Relaxed structures: Fm-3m YSb(100) on I-4 ZnAl2Te4(100)

4 cells of YSb(100) on 1 of ZnAl2Te4(100), with [001] along [010]; the film is strained by −3.0% and −4.4% in the plane and +0.7% along its normal. The learned potential PET-MAD placed the film on the substrate, for up to three pairs of terminations. DFT then relaxed up to 6 Å on each side of the interface, with the rest of the substrate held and the rest of the film rigid, and the same atoms of each slab alone.

The interface (12 Al, 16 Sb, 24 Te, 16 Y and 6 Zn atoms), relaxed in r2SCAN+rVV10:
74
Lattice="6.006 0 0 0 11.8358 0 0 0 44.8" pbc="T T F"
Te 4.556 7.337 6.959
Te 1.445 10.41 7.043
Al 5.968 8.815 8.464
Zn 3.402 6.426 8.987
Al 2.594 11.357 9.057
Te 1.428 1.603 10.065
Te 4.589 4.353 10.095
Te 1.482 7.556 10.295
Te 4.514 10.209 10.286
Zn 6.002 0.029 11.704
Al 3.015 2.972 11.696
Al 0.005 5.905 11.69
Te 4.437 7.488 13.104
Te 1.59 10.266 13.125
Te 4.572 1.57 13.281
Te 1.413 4.348 13.261
Al 3.003 0 14.694
Zn 3.003 5.918 14.694
Al 0 8.877 14.694
Te 1.434 1.57 16.107
Te 4.593 4.348 16.128
Te 1.569 7.488 16.284
Te 4.416 10.266 16.264
Zn 0 0 17.697
Al 3.003 2.959 17.697
Al 0 5.918 17.697
Te 4.437 7.488 19.11
Te 1.59 10.266 19.131
Te 4.572 1.57 19.287
Te 1.413 4.348 19.267
Zn 2.981 5.97 20.693
Al 6.003 8.878 20.697
Al 3.011 11.813 20.699
Te 1.543 1.601 22.113
Te 4.495 4.295 22.052
Te 1.548 7.526 22.343
Te 4.392 10.219 22.307
Zn 5.662 0.381 23.383
Al 0.334 5.461 23.377
Al 3.047 2.939 23.882
Te 4.759 1.711 25.313
Te 1.847 4.779 25.299
Sb 4.232 10.147 28.223
Sb 1.24 1.273 28.28
Sb 4.218 4.257 28.28
Sb 1.21 7.215 28.259
Y 4.232 1.272 28.45
Y 1.211 4.239 28.476
Y 4.217 7.209 28.548
Y 1.229 10.162 28.541
Y 1.226 1.289 31.446
Y 4.229 10.17 31.444
Sb 4.23 1.287 31.546
Sb 1.218 4.246 31.55
Y 4.221 4.241 31.453
Y 1.219 7.201 31.456
Sb 4.222 7.207 31.57
Sb 1.226 10.163 31.566
Sb 1.223 1.289 34.576
Sb 4.226 4.248 34.576
Sb 1.223 7.206 34.576
Sb 4.226 10.165 34.576
Y 4.226 1.287 34.673
Y 1.223 4.245 34.673
Y 4.226 7.205 34.673
Y 1.223 10.163 34.673
Y 1.221 1.287 37.582
Y 4.224 4.246 37.582
Y 1.221 7.205 37.582
Y 4.224 10.164 37.582
Sb 4.225 1.288 37.895
Sb 1.222 4.247 37.895
Sb 4.225 7.206 37.895
Sb 1.222 10.165 37.895

The slab of I-4 ZnAl2Te4(100) alone (12 Al, 24 Te and 6 Zn atoms), relaxed in r2SCAN+rVV10:
42
Lattice="6.006 0 0 0 11.8358 0 0 0 32" pbc="T T F"
Te 4.556 7.337 6.763
Te 1.445 10.41 6.846
Al 5.968 8.815 8.268
Zn 3.402 6.426 8.791
Al 2.594 11.357 8.86
Te 1.428 1.603 9.868
Te 4.589 4.353 9.899
Te 1.482 7.556 10.099
Te 4.514 10.209 10.09
Zn 6.002 0.029 11.508
Al 3.015 2.972 11.499
Al 0.005 5.905 11.494
Te 4.437 7.488 12.908
Te 1.59 10.266 12.928
Te 4.572 1.57 13.084
Te 1.413 4.348 13.064
Al 3.003 0 14.498
Zn 3.003 5.918 14.498
Al 0 8.877 14.498
Te 1.434 1.57 15.911
Te 4.593 4.348 15.931
Te 1.569 7.488 16.087
Te 4.416 10.266 16.067
Zn 0 0 17.501
Al 3.003 2.959 17.501
Al 0 5.918 17.501
Te 4.437 7.488 18.914
Te 1.59 10.266 18.934
Te 4.572 1.57 19.09
Te 1.413 4.348 19.07
Zn 3.003 5.951 20.491
Al 5.995 8.891 20.504
Al 2.996 11.822 20.511
Te 1.53 1.638 21.908
Te 4.478 4.295 21.925
Te 1.565 7.517 22.137
Te 4.421 10.269 22.105
Al 0.399 5.428 23.145
Zn 5.622 0.513 23.224
Al 3.043 2.888 23.75
Te 4.44 1.396 25.246
Te 1.561 4.501 25.152

The strained slab of Fm-3m YSb(100) alone (16 Sb and 16 Y atoms), relaxed in r2SCAN+rVV10:
32
Lattice="6.006 0 0 0 11.8358 0 0 0 23.04" pbc="T T F"
Sb 1.23 1.295 6.699
Sb 4.233 4.254 6.699
Sb 1.23 7.213 6.699
Sb 4.233 10.172 6.699
Y 4.233 1.296 6.975
Y 1.23 4.254 6.975
Y 4.233 7.213 6.975
Y 1.23 10.172 6.975
Y 1.23 1.296 9.901
Y 4.233 4.255 9.901
Y 1.23 7.213 9.901
Y 4.233 10.172 9.901
Sb 4.233 1.296 10.007
Sb 1.23 4.255 10.007
Sb 4.233 7.213 10.007
Sb 1.23 10.172 10.007
Sb 1.23 1.296 13.022
Sb 4.233 4.255 13.022
Sb 1.23 7.214 13.022
Sb 4.233 10.173 13.022
Y 4.233 1.294 13.119
Y 1.23 4.253 13.119
Y 4.233 7.212 13.119
Y 1.23 10.171 13.119
Y 1.228 1.295 16.027
Y 4.231 4.253 16.027
Y 1.228 7.213 16.027
Y 4.231 10.171 16.027
Sb 4.232 1.296 16.341
Sb 1.23 4.255 16.341
Sb 4.232 7.213 16.341
Sb 1.23 10.172 16.341
